Relaxed structures: YSI

In YSI, every Y atom was replaced by Sc or La. Each began in the structure of YSI, and the atoms and the lattice relaxed within its symmetry.

YSI (R-3m), relaxed in r2SCAN+D3(BJ) (VASP):
{"group": "R-3m", "cell": {"a": 4.448, "c": 32.826}, "sites": [["I", "6c", 0, 0, 0.3852], ["S", "6c", 0, 0, 0.1978], ["Y", "6c", 0, 0, 0.1125]]}

YSI (R-3m), relaxed in rev-vdW-DF2 (Quantum ESPRESSO):
{"group": "R-3m", "cell": {"a": 4.446, "c": 32.725}, "sites": [["I", "6c", 0, 0, 0.3848], ["S", "6c", 0, 0, 0.1977], ["Y", "6c", 0, 0, 0.1124]]}

YSI (R-3m), relaxed in optB86b-vdW (VASP):
{"group": "R-3m", "cell": {"a": 4.439, "c": 32.619}, "sites": [["I", "6c", 0, 0, 0.3845], ["S", "6c", 0, 0, 0.1978], ["Y", "6c", 0, 0, 0.1122]]}

YSI (R-3m), relaxed in r2SCAN+rVV10 (VASP):
{"group": "R-3m", "cell": {"a": 4.451, "c": 32.816}, "sites": [["I", "6c", 0, 0, 0.3849], ["S", "6c", 0, 0, 0.1978], ["Y", "6c", 0, 0, 0.1124]]}

YSI (R-3m), relaxed in optB88-vdW (SIESTA):
{"group": "R-3m", "cell": {"a": 4.461, "c": 32.663}, "sites": [["I", "6c", 0, 0, 0.3838], ["S", "6c", 0, 0, 0.198], ["Y", "6c", 0, 0, 0.1117]]}

ScSI (R-3m), relaxed in rev-vdW-DF2 (Quantum ESPRESSO):
{"group": "R-3m", "cell": {"a": 4.196, "c": 32.257}, "sites": [["I", "6c", 0, 0, 0.3866], ["S", "6c", 0, 0, 0.1967], ["Sc", "6c", 0, 0, 0.1137]]}

ScSI (R-3m), relaxed in optB86b-vdW (VASP):
{"group": "R-3m", "cell": {"a": 4.192, "c": 32.168}, "sites": [["I", "6c", 0, 0, 0.3862], ["S", "6c", 0, 0, 0.1968], ["Sc", "6c", 0, 0, 0.1134]]}

ScSI (R-3m), relaxed in optB88-vdW (SIESTA):
{"group": "R-3m", "cell": {"a": 4.215, "c": 32.343}, "sites": [["I", "6c", 0, 0, 0.3858], ["S", "6c", 0, 0, 0.1971], ["Sc", "6c", 0, 0, 0.1133]]}

LaSI (R-3m), relaxed in r2SCAN+D3(BJ) (VASP) (doubtful: two programs disagree under rev-vdW-DF2):
{"group": "R-3m", "cell": {"a": 4.716, "c": 32.893}, "sites": [["I", "6c", 0, 0, 0.3837], ["La", "6c", 0, 0, 0.1112], ["S", "6c", 0, 0, 0.1988]]}

LaSI (R-3m), relaxed in optB86b-vdW (VASP):
{"group": "R-3m", "cell": {"a": 4.705, "c": 32.657}, "sites": [["I", "6c", 0, 0, 0.383], ["La", "6c", 0, 0, 0.1108], ["S", "6c", 0, 0, 0.199]]}

LaSI (R-3m), relaxed in r2SCAN+rVV10 (VASP):
{"group": "R-3m", "cell": {"a": 4.718, "c": 32.869}, "sites": [["I", "6c", 0, 0, 0.3834], ["La", "6c", 0, 0, 0.1111], ["S", "6c", 0, 0, 0.1989]]}

LaSI (R-3m), relaxed in optB88-vdW (SIESTA):
{"group": "R-3m", "cell": {"a": 4.758, "c": 32.604}, "sites": [["I", "6c", 0, 0, 0.3816], ["La", "6c", 0, 0, 0.11], ["S", "6c", 0, 0, 0.1994]]}

ScSI (R-3m), held on the lattice of YSI, relaxed in r2SCAN+D3(BJ) (VASP):
{"group": "R-3m", "cell": {"a": 4.448, "c": 32.827}, "sites": [["I", "6c", 0, 0, 0.3943], ["S", "6c", 0, 0, 0.1966], ["Sc", "6c", 0, 0, 0.1186]]}

ScSI (R-3m), held on the lattice of YSI, relaxed in rev-vdW-DF2 (Quantum ESPRESSO):
{"group": "R-3m", "cell": {"a": 4.446, "c": 32.724}, "sites": [["I", "6c", 0, 0, 0.3941], ["S", "6c", 0, 0, 0.1968], ["Sc", "6c", 0, 0, 0.1185]]}

ScSI (R-3m), held on the lattice of YSI, relaxed in optB86b-vdW (VASP):
{"group": "R-3m", "cell": {"a": 4.439, "c": 32.616}, "sites": [["I", "6c", 0, 0, 0.3936], ["S", "6c", 0, 0, 0.1969], ["Sc", "6c", 0, 0, 0.1182]]}

ScSI (R-3m), held on the lattice of YSI, relaxed in optB88-vdW (SIESTA):
{"group": "R-3m", "cell": {"a": 4.461, "c": 32.662}, "sites": [["I", "6c", 0, 0, 0.3925], ["S", "6c", 0, 0, 0.1971], ["Sc", "6c", 0, 0, 0.118]]}
